Relaxed surfaces of Fe3CoGa (Cm)

Miller indices refer to the conventional cell with roughly a = 11.9 Å, b = 4.1 Å, c = 5.0 Å, beta = 98.6°. A slab's termination, or an adsorbate's site, needn't be the most stable one. Unless it was free, the lattice is the bulk crystal's, which may come from another functional.

A (010) slab (10 Co, 30 Fe and 10 Ga atoms, net moment 90.3 μB), relaxed in RPBE:
50
Lattice="5.063 0 0 -1.964 11.7825 0 0 0 22.3969" pbc="T T F"
Ga 0.7 4.711 6.784
Ga 1.415 9.368 6.812
Fe 2.545 0.022 7.14
Fe 1.669 2.326 7.058
Fe 4.198 2.37 7.148
Fe 3.253 4.798 7.079
Fe -0.203 7.128 7.108
Fe 3.087 11.761 7.135
Co 2.348 7.031 7.18
Co -1.141 9.372 7.188
Fe 0.824 1.243 9.121
Co 3.358 1.161 9.132
Co -0.082 3.53 9.109
Ga 2.489 3.522 9.134
Fe 1.533 5.94 9.09
Fe 4.07 5.872 9.131
Fe 0.592 8.207 9.117
Fe 3.131 8.251 9.141
Fe 2.191 10.652 9.089
Ga -0.369 10.602 9.187
Fe 2.555 0.079 11.198
Fe 1.652 2.329 11.198
Fe 4.204 2.384 11.198
Ga 0.649 4.74 11.198
Fe 3.229 4.769 11.198
Co 2.329 7.003 11.198
Fe -0.211 7.128 11.198
Co -1.128 9.358 11.198
Ga 1.474 9.379 11.198
Fe 3.099 11.764 11.198
Ga -0.369 10.602 13.21
Fe 0.824 1.243 13.276
Co 3.358 1.161 13.265
Co -0.082 3.53 13.288
Ga 2.489 3.522 13.262
Fe 1.533 5.94 13.307
Fe 4.07 5.872 13.266
Fe 0.592 8.207 13.28
Fe 3.131 8.251 13.256
Fe 2.191 10.652 13.308
Fe 4.198 2.37 15.248
Co 2.348 7.031 15.217
Co -1.141 9.372 15.209
Fe 2.545 0.022 15.257
Fe 1.669 2.326 15.339
Fe 3.253 4.798 15.318
Fe -0.203 7.128 15.289
Fe 3.087 11.761 15.262
Ga 0.7 4.711 15.613
Ga 1.415 9.368 15.585

A (010) slab with H added as an adsorbate (20 Co, 60 Fe, 20 Ga and 1 H atoms, net moment 180.7 μB), relaxed in RPBE with the first 60 atoms held:
101
Lattice="10.1261 0 0 -1.964 11.7825 0 0 0 22.3969" pbc="T T F"
Ga 0.7 4.711 5.534
Ga 5.763 4.711 5.534
Ga 1.415 9.368 5.562
Ga 6.478 9.368 5.562
Fe 1.669 2.326 5.808
Fe 6.732 2.326 5.808
Fe 3.253 4.798 5.829
Fe 8.316 4.798 5.829
Fe 2.545 0.022 5.89
Fe 7.608 0.022 5.89
Fe 4.198 2.37 5.898
Fe 9.261 2.37 5.898
Co 2.348 7.031 5.93
Co 7.411 7.031 5.93
Fe -0.203 7.128 5.858
Fe 4.86 7.128 5.858
Co -1.141 9.372 5.938
Co 3.922 9.372 5.938
Fe 3.087 11.761 5.885
Fe 8.15 11.761 5.885
Fe 1.533 5.94 7.84
Fe 6.596 5.94 7.84
Fe 2.191 10.652 7.839
Fe 7.254 10.652 7.839
Fe 0.824 1.243 7.871
Co 3.358 1.161 7.882
Fe 5.887 1.243 7.871
Co 8.421 1.161 7.882
Co -0.082 3.53 7.859
Ga 2.489 3.522 7.884
Co 4.981 3.53 7.859
Ga 7.552 3.522 7.884
Fe 4.07 5.872 7.881
Fe 9.133 5.872 7.881
Fe 0.592 8.207 7.867
Fe 5.655 8.207 7.867
Fe 3.131 8.251 7.891
Fe 8.194 8.251 7.891
Ga -0.369 10.602 7.937
Ga 4.694 10.602 7.937
Fe 2.555 0.079 9.948
Fe 7.618 0.079 9.948
Fe 1.652 2.329 9.948
Fe 6.716 2.329 9.948
Fe 4.204 2.384 9.948
Fe 9.267 2.384 9.948
Ga 0.649 4.74 9.948
Ga 5.712 4.74 9.948
Fe 3.229 4.769 9.948
Fe 8.292 4.769 9.948
Co 2.329 7.003 9.948
Co 7.392 7.003 9.948
Fe -0.211 7.128 9.948
Fe 4.852 7.128 9.948
Co -1.128 9.358 9.948
Ga 1.474 9.379 9.948
Co 3.935 9.358 9.948
Ga 6.537 9.379 9.948
Fe 3.099 11.764 9.948
Fe 8.162 11.764 9.948
Fe 0.828 1.242 12.026
Co 3.364 1.164 12.014
Fe 5.894 1.25 12.034
Co 8.426 1.162 12.013
Co -0.083 3.525 12.03
Ga 2.488 3.521 12.009
Co 4.985 3.53 12.039
Ga 7.551 3.522 12
Fe 4.061 5.874 12.021
Fe 9.119 5.862 12.033
Fe 0.586 8.203 12.032
Fe 5.65 8.21 12.031
Fe 8.19 8.248 12.008
Fe 3.126 8.252 12.007
Ga -0.368 10.599 11.964
Ga 4.694 10.606 11.96
Fe 1.523 5.941 12.058
Fe 6.592 5.94 12.054
Fe 2.192 10.659 12.063
Fe 7.255 10.654 12.06
Fe 2.554 0.026 14.005
Fe 7.612 0.031 14.007
Fe 4.209 2.378 13.997
Fe 9.281 2.373 14.011
Co 2.333 7.033 13.97
Co 7.393 7.023 13.967
Fe -0.224 7.117 14.043
Fe 4.841 7.147 14.043
Co -1.147 9.363 13.963
Co 3.91 9.383 13.959
Fe 3.096 11.779 14.015
Fe 8.157 11.764 14.01
Fe 1.668 2.323 14.081
Fe 6.747 2.354 14.116
Fe 3.222 4.794 14.072
Fe 8.29 4.753 14.107
Ga 5.714 4.742 14.316
Ga 1.404 9.368 14.338
Ga 6.471 9.369 14.337
Ga 0.683 4.706 14.358
H 8.052 3.206 15.019

A (010) slab with H added as an adsorbate (20 Co, 60 Fe, 20 Ga and 1 H atoms, net moment 180.8 μB), relaxed in RPBE with the first 60 atoms held:
101
Lattice="10.1261 0 0 -1.964 11.7825 0 0 0 22.3969" pbc="T T F"
Ga 0.7 4.711 5.534
Ga 5.763 4.711 5.534
Ga 1.415 9.368 5.562
Ga 6.478 9.368 5.562
Fe 1.669 2.326 5.808
Fe 6.732 2.326 5.808
Fe 3.253 4.798 5.829
Fe 8.316 4.798 5.829
Fe 2.545 0.022 5.89
Fe 7.608 0.022 5.89
Fe 4.198 2.37 5.898
Fe 9.261 2.37 5.898
Co 2.348 7.031 5.93
Co 7.411 7.031 5.93
Fe -0.203 7.128 5.858
Fe 4.86 7.128 5.858
Co -1.141 9.372 5.938
Co 3.922 9.372 5.938
Fe 3.087 11.761 5.885
Fe 8.15 11.761 5.885
Fe 1.533 5.94 7.84
Fe 6.596 5.94 7.84
Fe 2.191 10.652 7.839
Fe 7.254 10.652 7.839
Fe 0.824 1.243 7.871
Co 3.358 1.161 7.882
Fe 5.887 1.243 7.871
Co 8.421 1.161 7.882
Co -0.082 3.53 7.859
Ga 2.489 3.522 7.884
Co 4.981 3.53 7.859
Ga 7.552 3.522 7.884
Fe 4.07 5.872 7.881
Fe 9.133 5.872 7.881
Fe 0.592 8.207 7.867
Fe 5.655 8.207 7.867
Fe 3.131 8.251 7.891
Fe 8.194 8.251 7.891
Ga -0.369 10.602 7.937
Ga 4.694 10.602 7.937
Fe 2.555 0.079 9.948
Fe 7.618 0.079 9.948
Fe 1.652 2.329 9.948
Fe 6.716 2.329 9.948
Fe 4.204 2.384 9.948
Fe 9.267 2.384 9.948
Ga 0.649 4.74 9.948
Ga 5.712 4.74 9.948
Fe 3.229 4.769 9.948
Fe 8.292 4.769 9.948
Co 2.329 7.003 9.948
Co 7.392 7.003 9.948
Fe -0.211 7.128 9.948
Fe 4.852 7.128 9.948
Co -1.128 9.358 9.948
Ga 1.474 9.379 9.948
Co 3.935 9.358 9.948
Ga 6.537 9.379 9.948
Fe 3.099 11.764 9.948
Fe 8.162 11.764 9.948
Fe 0.82 1.248 12.017
Co 3.356 1.152 11.999
Fe 5.886 1.241 12.028
Co 8.419 1.161 12.014
Co -0.083 3.527 12.041
Ga 2.485 3.52 12.018
Co 4.974 3.522 12.046
Ga 7.55 3.521 12.013
Fe 4.071 5.868 12.016
Fe 9.131 5.871 12.017
Fe 0.592 8.209 12.029
Fe 3.134 8.247 12.002
Fe 5.657 8.207 12.03
Fe 8.197 8.251 12.007
Ga -0.359 10.616 11.975
Ga 4.698 10.6 11.963
Fe 1.532 5.942 12.059
Fe 6.597 5.939 12.059
Fe 2.196 10.653 12.056
Fe 7.259 10.654 12.058
Fe 7.611 0.024 14.008
Fe 4.188 2.365 14.005
Fe 9.256 2.374 13.996
Co 2.345 7.041 13.968
Co 7.412 7.034 13.967
Fe -0.203 7.128 14.038
Fe 4.862 7.123 14.037
Co -1.135 9.379 13.96
Co 3.919 9.361 13.958
Fe 3.101 11.743 14.012
Fe 8.146 11.765 14.009
Fe 2.536 0.043 14.067
Fe 1.667 2.322 14.086
Fe 6.721 2.325 14.084
Fe 3.245 4.815 14.075
Fe 8.307 4.799 14.074
Ga 1.411 9.382 14.337
Ga 6.48 9.369 14.335
Ga 0.691 4.699 14.353
Ga 5.754 4.7 14.364
H 2.92 1.514 15.037

A (010) slab with H added as an adsorbate (20 Co, 60 Fe, 20 Ga and 1 H atoms, net moment 180.8 μB), relaxed in RPBE with the first 60 atoms held:
101
Lattice="10.1261 0 0 -1.964 11.7825 0 0 0 22.3969" pbc="T T F"
Ga 0.7 4.711 5.534
Ga 5.763 4.711 5.534
Ga 1.415 9.368 5.562
Ga 6.478 9.368 5.562
Fe 1.669 2.326 5.808
Fe 6.732 2.326 5.808
Fe 3.253 4.798 5.829
Fe 8.316 4.798 5.829
Fe 2.545 0.022 5.89
Fe 7.608 0.022 5.89
Fe 4.198 2.37 5.898
Fe 9.261 2.37 5.898
Co 2.348 7.031 5.93
Co 7.411 7.031 5.93
Fe -0.203 7.128 5.858
Fe 4.86 7.128 5.858
Co -1.141 9.372 5.938
Co 3.922 9.372 5.938
Fe 3.087 11.761 5.885
Fe 8.15 11.761 5.885
Fe 1.533 5.94 7.84
Fe 6.596 5.94 7.84
Fe 2.191 10.652 7.839
Fe 7.254 10.652 7.839
Fe 0.824 1.243 7.871
Co 3.358 1.161 7.882
Fe 5.887 1.243 7.871
Co 8.421 1.161 7.882
Co -0.082 3.53 7.859
Ga 2.489 3.522 7.884
Co 4.981 3.53 7.859
Ga 7.552 3.522 7.884
Fe 4.07 5.872 7.881
Fe 9.133 5.872 7.881
Fe 0.592 8.207 7.867
Fe 5.655 8.207 7.867
Fe 3.131 8.251 7.891
Fe 8.194 8.251 7.891
Ga -0.369 10.602 7.937
Ga 4.694 10.602 7.937
Fe 2.555 0.079 9.948
Fe 7.618 0.079 9.948
Fe 1.652 2.329 9.948
Fe 6.716 2.329 9.948
Fe 4.204 2.384 9.948
Fe 9.267 2.384 9.948
Ga 0.649 4.74 9.948
Ga 5.712 4.74 9.948
Fe 3.229 4.769 9.948
Fe 8.292 4.769 9.948
Co 2.329 7.003 9.948
Co 7.392 7.003 9.948
Fe -0.211 7.128 9.948
Fe 4.852 7.128 9.948
Co -1.128 9.358 9.948
Ga 1.474 9.379 9.948
Co 3.935 9.358 9.948
Ga 6.537 9.379 9.948
Fe 3.099 11.764 9.948
Fe 8.162 11.764 9.948
Fe 0.825 1.243 12.025
Co 3.357 1.161 12.016
Fe 5.887 1.247 12.012
Co 8.427 1.158 12.008
Co -0.085 3.529 12.039
Ga 2.486 3.522 12.013
Co 4.976 3.529 12.034
Ga 7.544 3.512 12.028
Fe 4.069 5.872 12.014
Fe 9.132 5.871 12.017
Fe 0.591 8.209 12.033
Fe 3.132 8.25 12.007
Fe 5.656 8.204 12.032
Fe 8.195 8.251 12.006
Ga -0.367 10.603 11.96
Ga 4.698 10.603 11.971
Fe 1.533 5.941 12.058
Fe 6.596 5.939 12.056
Fe 2.197 10.661 12.07
Fe 7.254 10.656 12.058
Fe 2.558 0.021 14.008
Fe 7.618 0.025 14.021
Fe 4.183 2.381 13.992
Fe 9.27 2.367 13.996
Co 2.351 7.03 13.969
Co 7.417 7.026 13.968
Fe -0.197 7.124 14.039
Fe 4.871 7.113 14.04
Co 3.926 9.342 13.963
Co -1.128 9.368 13.958
Fe 3.108 11.754 14.026
Fe 8.158 11.756 14.008
Fe 1.671 2.324 14.089
Fe 6.738 2.293 14.114
Fe 3.261 4.797 14.07
Fe 8.322 4.793 14.073
Ga 1.419 9.372 14.34
Ga 6.488 9.376 14.324
Ga 0.706 4.712 14.366
Ga 5.774 4.688 14.366
H 6.391 0.786 15.031

A (010) slab with CH3 added as an adsorbate (1 C, 20 Co, 60 Fe, 20 Ga and 3 H atoms, net moment 180.6 μB), relaxed in RPBE with the first 60 atoms held:
104
Lattice="10.1261 0 0 -1.964 11.7825 0 0 0 22.3969" pbc="T T F"
Ga 0.7 4.711 5.534
Ga 5.763 4.711 5.534
Ga 1.415 9.368 5.562
Ga 6.478 9.368 5.562
Fe 1.669 2.326 5.808
Fe 6.732 2.326 5.808
Fe 3.253 4.798 5.829
Fe 8.316 4.798 5.829
Fe 2.545 0.022 5.89
Fe 7.608 0.022 5.89
Fe 4.198 2.37 5.898
Fe 9.261 2.37 5.898
Co 2.348 7.031 5.93
Co 7.411 7.031 5.93
Fe -0.203 7.128 5.858
Fe 4.86 7.128 5.858
Co -1.141 9.372 5.938
Co 3.922 9.372 5.938
Fe 3.087 11.761 5.885
Fe 8.15 11.761 5.885
Fe 1.533 5.94 7.84
Fe 6.596 5.94 7.84
Fe 2.191 10.652 7.839
Fe 7.254 10.652 7.839
Fe 0.824 1.243 7.871
Co 3.358 1.161 7.882
Fe 5.887 1.243 7.871
Co 8.421 1.161 7.882
Co -0.082 3.53 7.859
Ga 2.489 3.522 7.884
Co 4.981 3.53 7.859
Ga 7.552 3.522 7.884
Fe 4.07 5.872 7.881
Fe 9.133 5.872 7.881
Fe 0.592 8.207 7.867
Fe 5.655 8.207 7.867
Fe 3.131 8.251 7.891
Fe 8.194 8.251 7.891
Ga -0.369 10.602 7.937
Ga 4.694 10.602 7.937
Fe 2.555 0.079 9.948
Fe 7.618 0.079 9.948
Fe 1.652 2.329 9.948
Fe 6.716 2.329 9.948
Fe 4.204 2.384 9.948
Fe 9.267 2.384 9.948
Ga 0.649 4.74 9.948
Ga 5.712 4.74 9.948
Fe 3.229 4.769 9.948
Fe 8.292 4.769 9.948
Co 2.329 7.003 9.948
Co 7.392 7.003 9.948
Fe -0.211 7.128 9.948
Fe 4.852 7.128 9.948
Co -1.128 9.358 9.948
Ga 1.474 9.379 9.948
Co 3.935 9.358 9.948
Ga 6.537 9.379 9.948
Fe 3.099 11.764 9.948
Fe 8.162 11.764 9.948
Co 3.349 1.15 12.014
Fe 0.818 1.249 12.015
Fe 5.881 1.241 12.024
Co 8.417 1.161 12.01
Co -0.081 3.526 12.042
Ga 2.481 3.513 12.023
Ga 7.549 3.521 12.013
Fe 4.074 5.87 12.011
Fe 9.131 5.873 12.016
Fe 0.59 8.211 12.026
Fe 3.134 8.249 11.998
Fe 5.657 8.206 12.029
Fe 8.197 8.252 12.005
Ga -0.353 10.624 11.986
Ga 4.7 10.599 11.961
Fe 2.197 10.654 12.048
Co 4.969 3.517 12.051
Fe 1.535 5.943 12.055
Fe 6.599 5.938 12.06
Fe 7.261 10.651 12.052
Fe 7.61 0.027 14.006
Fe 4.177 2.357 14.025
Fe 9.253 2.372 13.989
Co 2.346 7.047 13.964
Co 7.414 7.036 13.967
Fe -0.202 7.132 14.036
Fe 4.865 7.121 14.037
Co -1.138 9.375 13.962
Co 3.925 9.355 13.957
Fe 3.117 11.724 13.99
Fe 8.138 11.764 13.993
Fe 2.529 0.048 14.098
Fe 1.675 2.315 14.113
Fe 6.715 2.322 14.08
Fe 3.243 4.829 14.055
Fe 8.304 4.799 14.072
Ga 0.688 4.706 14.334
Ga 1.416 9.384 14.322
Ga 6.479 9.371 14.335
Ga 5.751 4.699 14.354
C 2.837 1.554 15.758
H 2.839 0.506 16.145
H 3.795 1.986 16.128
H 2.037 2.073 16.323

A (010) slab with CH3 added as an adsorbate (1 C, 20 Co, 60 Fe, 20 Ga and 3 H atoms, net moment 180.4 μB), relaxed in RPBE with the first 60 atoms held:
104
Lattice="10.1261 0 0 -1.964 11.7825 0 0 0 22.3969" pbc="T T F"
Ga 0.7 4.711 5.534
Ga 5.763 4.711 5.534
Ga 1.415 9.368 5.562
Ga 6.478 9.368 5.562
Fe 1.669 2.326 5.808
Fe 6.732 2.326 5.808
Fe 3.253 4.798 5.829
Fe 8.316 4.798 5.829
Fe 2.545 0.022 5.89
Fe 7.608 0.022 5.89
Fe 4.198 2.37 5.898
Fe 9.261 2.37 5.898
Co 2.348 7.031 5.93
Co 7.411 7.031 5.93
Fe -0.203 7.128 5.858
Fe 4.86 7.128 5.858
Co -1.141 9.372 5.938
Co 3.922 9.372 5.938
Fe 3.087 11.761 5.885
Fe 8.15 11.761 5.885
Fe 1.533 5.94 7.84
Fe 6.596 5.94 7.84
Fe 2.191 10.652 7.839
Fe 7.254 10.652 7.839
Fe 0.824 1.243 7.871
Co 3.358 1.161 7.882
Fe 5.887 1.243 7.871
Co 8.421 1.161 7.882
Co -0.082 3.53 7.859
Ga 2.489 3.522 7.884
Co 4.981 3.53 7.859
Ga 7.552 3.522 7.884
Fe 4.07 5.872 7.881
Fe 9.133 5.872 7.881
Fe 0.592 8.207 7.867
Fe 5.655 8.207 7.867
Fe 3.131 8.251 7.891
Fe 8.194 8.251 7.891
Ga -0.369 10.602 7.937
Ga 4.694 10.602 7.937
Fe 2.555 0.079 9.948
Fe 7.618 0.079 9.948
Fe 1.652 2.329 9.948
Fe 6.716 2.329 9.948
Fe 4.204 2.384 9.948
Fe 9.267 2.384 9.948
Ga 0.649 4.74 9.948
Ga 5.712 4.74 9.948
Fe 3.229 4.769 9.948
Fe 8.292 4.769 9.948
Co 2.329 7.003 9.948
Co 7.392 7.003 9.948
Fe -0.211 7.128 9.948
Fe 4.852 7.128 9.948
Co -1.128 9.358 9.948
Ga 1.474 9.379 9.948
Co 3.935 9.358 9.948
Ga 6.537 9.379 9.948
Fe 3.099 11.764 9.948
Fe 8.162 11.764 9.948
Fe 0.835 1.237 12.021
Co 3.363 1.168 12.013
Fe 5.891 1.249 12.027
Co 8.426 1.161 12.008
Co -0.083 3.524 12.031
Ga 2.491 3.526 12.014
Co 4.984 3.532 12.04
Ga 7.549 3.518 11.995
Fe 4.07 5.869 12.015
Fe 9.132 5.872 12.019
Fe 0.59 8.199 12.028
Fe 5.66 8.193 12.021
Fe 3.13 8.251 11.994
Fe 8.194 8.251 12.008
Ga -0.377 10.571 11.999
Ga 4.698 10.605 11.964
Fe 2.19 10.66 12.048
Fe 7.262 10.656 12.046
Fe 1.526 5.938 12.056
Fe 6.602 5.941 12.086
Co 2.351 7.032 13.95
Co 3.895 9.367 13.948
Fe 2.553 0.031 14.008
Fe 7.608 0.073 14.01
Fe 4.206 2.376 14.002
Fe 9.273 2.372 13.994
Fe 8.312 4.76 14.049
Fe 4.861 7.129 14.029
Co 7.426 7.08 14.021
Fe 8.163 11.746 13.999
Fe 3.092 11.77 14.006
Fe 1.676 2.322 14.085
Fe 6.746 2.362 14.089
Fe 3.258 4.802 14.078
Fe -0.173 7.1 14.059
Co -1.194 9.333 14.055
Ga 6.393 9.421 14.231
Ga 0.701 4.694 14.346
Ga 1.417 9.372 14.287
Ga 5.76 4.721 14.374
C 8.751 7.868 15.697
H 7.809 7.41 16.077
H -1.363 8.903 16.115
H -0.547 7.327 16.204

A (010) slab (20 Co, 60 Fe and 20 Ga atoms, net moment 181.1 μB), relaxed in RPBE with the first 60 atoms held:
100
Lattice="10.1261 0 0 -1.964 11.7825 0 0 0 22.3969" pbc="T T F"
Ga 0.7 4.711 5.534
Ga 5.763 4.711 5.534
Ga 1.415 9.368 5.562
Ga 6.478 9.368 5.562
Fe 1.669 2.326 5.808
Fe 6.732 2.326 5.808
Fe 3.253 4.798 5.829
Fe 8.316 4.798 5.829
Fe 2.545 0.022 5.89
Fe 7.608 0.022 5.89
Fe 4.198 2.37 5.898
Fe 9.261 2.37 5.898
Co 2.348 7.031 5.93
Co 7.411 7.031 5.93
Fe -0.203 7.128 5.858
Fe 4.86 7.128 5.858
Co -1.141 9.372 5.938
Co 3.922 9.372 5.938
Fe 3.087 11.761 5.885
Fe 8.15 11.761 5.885
Fe 1.533 5.94 7.84
Fe 6.596 5.94 7.84
Fe 2.191 10.652 7.839
Fe 7.254 10.652 7.839
Fe 0.824 1.243 7.871
Co 3.358 1.161 7.882
Fe 5.887 1.243 7.871
Co 8.421 1.161 7.882
Co -0.082 3.53 7.859
Ga 2.489 3.522 7.884
Co 4.981 3.53 7.859
Ga 7.552 3.522 7.884
Fe 4.07 5.872 7.881
Fe 9.133 5.872 7.881
Fe 0.592 8.207 7.867
Fe 5.655 8.207 7.867
Fe 3.131 8.251 7.891
Fe 8.194 8.251 7.891
Ga -0.369 10.602 7.937
Ga 4.694 10.602 7.937
Fe 2.555 0.079 9.948
Fe 7.618 0.079 9.948
Fe 1.652 2.329 9.948
Fe 6.716 2.329 9.948
Fe 4.204 2.384 9.948
Fe 9.267 2.384 9.948
Ga 0.649 4.74 9.948
Ga 5.712 4.74 9.948
Fe 3.229 4.769 9.948
Fe 8.292 4.769 9.948
Co 2.329 7.003 9.948
Co 7.392 7.003 9.948
Fe -0.211 7.128 9.948
Fe 4.852 7.128 9.948
Co -1.128 9.358 9.948
Ga 1.474 9.379 9.948
Co 3.935 9.358 9.948
Ga 6.537 9.379 9.948
Fe 3.099 11.764 9.948
Fe 8.162 11.764 9.948
Fe 0.824 1.246 12.027
Co 3.357 1.163 12.016
Fe 5.887 1.245 12.027
Co 8.42 1.162 12.016
Co -0.083 3.53 12.038
Ga 2.487 3.523 12.014
Co 4.979 3.529 12.039
Ga 7.55 3.522 12.014
Fe 4.066 5.872 12.017
Fe 9.129 5.872 12.017
Fe 0.59 8.208 12.03
Fe 5.654 8.207 12.03
Fe 3.13 8.25 12.007
Fe 8.193 8.251 12.007
Ga -0.371 10.603 11.962
Ga 4.693 10.602 11.96
Fe 1.53 5.941 12.057
Fe 6.592 5.94 12.058
Fe 2.19 10.655 12.058
Fe 7.253 10.655 12.059
Fe 2.545 0.024 14.012
Fe 7.608 0.024 14.01
Fe 4.196 2.371 14
Fe 9.259 2.373 13.999
Co 2.34 7.029 13.969
Co 7.406 7.03 13.969
Fe -0.208 7.131 14.04
Fe 4.855 7.128 14.038
Co -1.144 9.373 13.961
Co 3.92 9.372 13.96
Fe 3.087 11.761 14.011
Fe 8.15 11.763 14.012
Fe 1.667 2.33 14.092
Fe 6.73 2.327 14.093
Fe 3.251 4.799 14.072
Fe 8.314 4.799 14.073
Ga 1.412 9.368 14.338
Ga 6.475 9.367 14.34
Ga 0.698 4.716 14.368
Ga 5.761 4.714 14.368
